Relaxed structures from a DFT study of OH adsorbed on Al-terminated RuAl(100)

They can include metastable forms and reference structures, such as a clean host or a free molecule. Learned potentials proposed many of the starting structures, and made any amorphous part.

A slab (Al48HORu36), relaxed in rev-vdW-DF2 with the first 48 atoms held:
86
Lattice="10.7907 0 0 -4.1503 9.9606 0 0 0 25" pbc="T T F"
Al 0 0 6
Al 4.15 0.83 6
Al 8.3 1.66 6
Al 1.66 2.49 6
Al 5.81 3.32 6
Al -0.83 4.15 6
Al 3.32 4.98 6
Al 7.471 5.81 6
Al 0.83 6.64 6
Al 4.98 7.471 6
Al -1.66 8.3 6
Al 2.49 9.131 6
Ru 2.075 0.415 7.496
Ru 6.225 1.245 7.496
Ru -0.415 2.075 7.496
Ru 3.735 2.905 7.496
Ru 7.886 3.735 7.496
Ru 1.245 4.565 7.496
Ru 5.395 5.395 7.496
Ru -1.245 6.225 7.496
Ru 2.905 7.056 7.496
Ru 7.055 7.886 7.496
Ru 0.415 8.716 7.496
Ru 4.565 9.546 7.496
Al 0 0 8.993
Al 4.15 0.83 8.993
Al 8.3 1.66 8.993
Al 1.66 2.49 8.993
Al 5.81 3.32 8.993
Al -0.83 4.15 8.993
Al 3.32 4.98 8.993
Al 7.471 5.81 8.993
Al 0.83 6.64 8.993
Al 4.98 7.471 8.993
Al -1.66 8.3 8.993
Al 2.49 9.131 8.993
Ru 2.075 0.415 10.489
Ru 6.225 1.245 10.489
Ru -0.415 2.075 10.489
Ru 3.735 2.905 10.489
Ru 7.886 3.735 10.489
Ru 1.245 4.565 10.489
Ru 5.395 5.395 10.489
Ru -1.245 6.225 10.489
Ru 2.905 7.056 10.489
Ru 7.055 7.886 10.489
Ru 0.415 8.716 10.489
Ru 4.565 9.546 10.489
Al 4.131 0.854 11.961
Al 8.304 1.657 11.963
Al 1.658 2.493 11.989
Al 5.803 3.324 11.963
Al -0.814 4.13 11.963
Al 3.305 4.989 11.983
Al 7.443 5.819 11.963
Al 0.852 6.625 11.977
Al 4.981 7.472 11.989
Al -1.686 8.317 11.977
Al 2.518 9.124 11.961
Al -4.14 9.951 11.983
Ru -1.255 6.214 13.429
Ru 0.421 8.729 13.421
Ru 6.227 1.252 13.518
Ru -0.415 2.07 13.526
Ru 3.728 2.912 13.529
Ru 7.878 3.729 13.515
Ru 5.386 5.396 13.525
Ru 4.57 9.546 13.529
Ru 2.083 0.389 13.592
Ru 1.23 4.601 13.601
Ru 2.874 7.055 13.592
Ru 7.09 7.887 13.602
Al 10.784 0.007 14.825
Al 4.167 0.813 14.775
Al 8.305 1.656 14.791
Al 1.656 2.492 14.797
Al 5.799 3.326 14.791
Al -0.855 4.161 14.778
Al 3.325 4.98 14.825
Al 7.484 5.795 14.779
Al 4.978 7.471 14.797
Al 2.463 9.143 14.775
Al 0.725 6.731 14.915
Al -1.541 8.243 14.911
O -0.394 7.504 16.343
H -0.817 6.871 16.955

A slab (Al48HORu36), relaxed in rev-vdW-DF2 with the first 48 atoms held:
86
Lattice="10.7907 0 0 -4.1503 9.9606 0 0 0 25" pbc="T T F"
Al 0 0 6
Al 4.15 0.83 6
Al 8.3 1.66 6
Al 1.66 2.49 6
Al 5.81 3.32 6
Al -0.83 4.15 6
Al 3.32 4.98 6
Al 7.471 5.81 6
Al 0.83 6.64 6
Al 4.98 7.471 6
Al -1.66 8.3 6
Al 2.49 9.131 6
Ru 2.075 0.415 7.496
Ru 6.225 1.245 7.496
Ru -0.415 2.075 7.496
Ru 3.735 2.905 7.496
Ru 7.886 3.735 7.496
Ru 1.245 4.565 7.496
Ru 5.395 5.395 7.496
Ru -1.245 6.225 7.496
Ru 2.905 7.056 7.496
Ru 7.055 7.886 7.496
Ru 0.415 8.716 7.496
Ru 4.565 9.546 7.496
Al 0 0 8.993
Al 4.15 0.83 8.993
Al 8.3 1.66 8.993
Al 1.66 2.49 8.993
Al 5.81 3.32 8.993
Al -0.83 4.15 8.993
Al 3.32 4.98 8.993
Al 7.471 5.81 8.993
Al 0.83 6.64 8.993
Al 4.98 7.471 8.993
Al -1.66 8.3 8.993
Al 2.49 9.131 8.993
Ru 2.075 0.415 10.489
Ru 6.225 1.245 10.489
Ru -0.415 2.075 10.489
Ru 3.735 2.905 10.489
Ru 7.886 3.735 10.489
Ru 1.245 4.565 10.489
Ru 5.395 5.395 10.489
Ru -1.245 6.225 10.489
Ru 2.905 7.056 10.489
Ru 7.055 7.886 10.489
Ru 0.415 8.716 10.489
Ru 4.565 9.546 10.489
Al 4.15 0.822 11.972
Al 8.3 1.659 11.966
Al 1.659 2.502 11.975
Al 5.809 3.32 11.966
Al -0.825 4.153 11.972
Al 3.319 4.978 11.973
Al 7.478 5.814 11.972
Al 0.831 6.637 11.989
Al 4.974 7.468 11.973
Al -1.663 8.302 11.971
Al 2.489 9.128 11.97
Al -4.15 9.959 11.968
Ru 2.071 0.421 13.531
Ru 6.227 1.245 13.526
Ru -0.417 2.074 13.524
Ru 3.739 2.898 13.53
Ru 7.885 3.733 13.523
Ru 5.404 5.394 13.529
Ru -1.225 6.232 13.53
Ru 2.886 7.049 13.53
Ru 7.05 7.886 13.534
Ru 0.417 8.692 13.533
Ru 4.564 9.547 13.528
Ru 1.242 4.593 13.559
Al -0.001 0.001 14.797
Al 4.155 0.803 14.787
Al 8.3 1.66 14.794
Al 1.657 2.51 14.79
Al 5.81 3.319 14.795
Al -0.834 4.155 14.786
Al 3.328 4.983 14.79
Al 7.496 5.815 14.787
Al 4.956 7.464 14.787
Al -1.656 8.299 14.792
Al 2.484 9.123 14.789
Al 0.827 6.66 15.056
O 0.796 6.875 16.804
H 0.899 6.127 17.409

A slab (Al48HORu36), relaxed in rev-vdW-DF2 with the first 48 atoms held:
86
Lattice="10.7907 0 0 -4.1503 9.9606 0 0 0 25" pbc="T T F"
Al 0 0 6
Al 4.15 0.83 6
Al 8.3 1.66 6
Al 1.66 2.49 6
Al 5.81 3.32 6
Al -0.83 4.15 6
Al 3.32 4.98 6
Al 7.471 5.81 6
Al 0.83 6.64 6
Al 4.98 7.471 6
Al -1.66 8.3 6
Al 2.49 9.131 6
Ru 2.075 0.415 7.496
Ru 6.225 1.245 7.496
Ru -0.415 2.075 7.496
Ru 3.735 2.905 7.496
Ru 7.886 3.735 7.496
Ru 1.245 4.565 7.496
Ru 5.395 5.395 7.496
Ru -1.245 6.225 7.496
Ru 2.905 7.056 7.496
Ru 7.055 7.886 7.496
Ru 0.415 8.716 7.496
Ru 4.565 9.546 7.496
Al 0 0 8.993
Al 4.15 0.83 8.993
Al 8.3 1.66 8.993
Al 1.66 2.49 8.993
Al 5.81 3.32 8.993
Al -0.83 4.15 8.993
Al 3.32 4.98 8.993
Al 7.471 5.81 8.993
Al 0.83 6.64 8.993
Al 4.98 7.471 8.993
Al -1.66 8.3 8.993
Al 2.49 9.131 8.993
Ru 2.075 0.415 10.489
Ru 6.225 1.245 10.489
Ru -0.415 2.075 10.489
Ru 3.735 2.905 10.489
Ru 7.886 3.735 10.489
Ru 1.245 4.565 10.489
Ru 5.395 5.395 10.489
Ru -1.245 6.225 10.489
Ru 2.905 7.056 10.489
Ru 7.055 7.886 10.489
Ru 0.415 8.716 10.489
Ru 4.565 9.546 10.489
Al 10.786 0.004 11.963
Al 4.168 0.806 11.961
Al 8.288 1.67 11.983
Al 1.632 2.497 11.961
Al 5.835 3.305 11.977
Al -0.832 4.15 11.989
Al 3.296 4.997 11.977
Al 7.497 5.803 11.963
Al 0.844 6.633 11.983
Al 4.963 7.492 11.963
Al -1.654 8.298 11.963
Al 2.491 9.129 11.989
Ru 3.727 2.893 13.42
Ru 5.404 5.408 13.428
Ru 2.071 0.409 13.518
Ru -0.422 2.077 13.529
Ru -1.238 6.226 13.526
Ru 7.06 7.893 13.515
Ru 0.419 8.71 13.529
Ru 4.563 9.552 13.526
Ru 6.215 1.273 13.593
Ru 7.849 3.735 13.602
Ru 1.275 4.567 13.593
Ru 2.919 7.022 13.602
Al 10.784 0.006 14.791
Al 4.13 0.849 14.775
Al 8.305 1.655 14.825
Al 1.685 2.479 14.775
Al -0.83 4.151 14.797
Al 7.453 5.828 14.778
Al 0.823 6.643 14.825
Al 5.003 7.462 14.778
Al -1.651 8.297 14.791
Al 2.491 9.131 14.797
Al 5.689 3.381 14.913
Al 3.423 4.892 14.913
O 4.545 4.119 16.344
H 4.969 4.755 16.953
